Relaxed structures: Fm-3m Rh2P(100) on Fm-3m BaO(100)

1 cell of Rh2P(100) on 1 of BaO(100), with [01-1] along [011]; the film is strained by +0.3% and +0.3% in the plane and +0.0% along its normal. The learned potential PET-MAD placed the film on the substrate, for up to three pairs of terminations. DFT then relaxed up to 6 Å on each side of the interface, with the rest of the substrate held and the rest of the film rigid, and the same atoms of each slab alone.

The interface (7 Ba, 7 O, 5 P and 10 Rh atoms), relaxed in r2SCAN+rVV10:
29
Lattice="3.9007 0 0 0 3.9007 0 0 0 44.8" pbc="T T F"
Ba 3.9 3.9 7.24
O 1.946 1.942 7.378
O 3.893 0.004 9.911
Ba 1.953 1.954 9.97
Ba 0 0 12.75
O 1.95 1.95 12.75
O 0 0 15.508
Ba 1.95 1.95 15.508
Ba 0 0 18.266
O 1.95 1.95 18.266
Ba 1.951 1.947 20.983
O 3.9 3.897 21.023
O 1.952 1.941 23.781
Ba 0.001 3.892 23.81
P 1.952 1.941 25.479
Rh 0.002 1.94 26.637
Rh 1.952 3.891 26.637
P 0.002 3.89 28.134
Rh 0.002 1.94 29.427
Rh 1.952 3.89 29.427
P 1.952 1.939 30.798
Rh 0.002 1.939 32.173
Rh 1.952 3.89 32.173
P 0.002 3.891 33.542
Rh 0.003 1.94 34.89
Rh 1.953 3.89 34.89
P 1.958 1.944 36.301
Rh 0.009 1.945 37.53
Rh 1.958 3.893 37.53

The strained slab of Fm-3m Rh2P(100) alone (5 P and 10 Rh atoms), relaxed in r2SCAN+rVV10:
15
Lattice="3.9007 0 0 0 3.9007 0 0 0 25.6" pbc="T T F"
P 1.955 1.938 6.785
Rh 0.004 1.938 7.96
Rh 1.954 3.888 7.96
P 0.003 3.888 9.387
Rh 0.003 1.937 10.721
Rh 1.953 3.888 10.721
P 1.953 1.938 12.086
Rh 0.003 1.938 13.461
Rh 1.953 3.888 13.461
P 0.003 3.889 14.829
Rh 0.004 1.938 16.177
Rh 1.954 3.889 16.177
P 1.959 1.942 17.588
Rh 0.01 1.943 18.817
Rh 1.959 3.891 18.817

The interface (7 Ba, 7 O, 5 P and 10 Rh atoms), relaxed in r2SCAN+rVV10:
29
Lattice="3.9007 0 0 0 3.9007 0 0 0 44.8" pbc="T T F"
Ba 3.9 3.9 6.886
O 1.946 1.942 7.024
O 3.893 0.004 9.558
Ba 1.953 1.954 9.616
Ba 0 0 12.396
O 1.95 1.95 12.396
O 0 0 15.154
Ba 1.95 1.95 15.154
Ba 0 0 17.912
O 1.95 1.95 17.912
O 3.9 0.007 20.635
Ba 1.95 1.953 20.67
Ba 0 0.003 23.341
O 1.949 1.94 23.394
Rh 1.941 1.846 25.664
Rh 3.887 3.752 26.032
P 1.936 0.079 27.194
Rh 1.934 2.039 28.497
Rh 3.885 0.091 28.61
P 3.883 2.047 29.939
Rh 3.883 0.104 31.295
Rh 1.933 2.054 31.295
P 1.933 0.104 32.67
Rh 3.882 0.103 34.03
Rh 1.931 2.053 34.03
P 3.881 2.055 35.388
Rh 3.882 0.106 36.774
Rh 1.931 2.056 36.774
P 1.931 0.105 37.973

The strained slab of Fm-3m Rh2P(100) alone (5 P and 10 Rh atoms), relaxed in r2SCAN+rVV10:
15
Lattice="3.9007 0 0 0 3.9007 0 0 0 25.6" pbc="T T F"
Rh 3.88 0.081 6.744
Rh 1.929 2.03 6.744
P 1.93 0.079 8.02
Rh 3.879 0.079 9.413
Rh 1.929 2.029 9.413
P 3.879 2.029 10.776
Rh 3.879 0.079 12.139
Rh 1.928 2.03 12.139
P 1.928 0.079 13.514
Rh 3.877 0.078 14.873
Rh 1.927 2.028 14.873
P 3.877 2.03 16.231
Rh 3.878 0.081 17.617
Rh 1.927 2.031 17.618
P 1.927 0.081 18.816
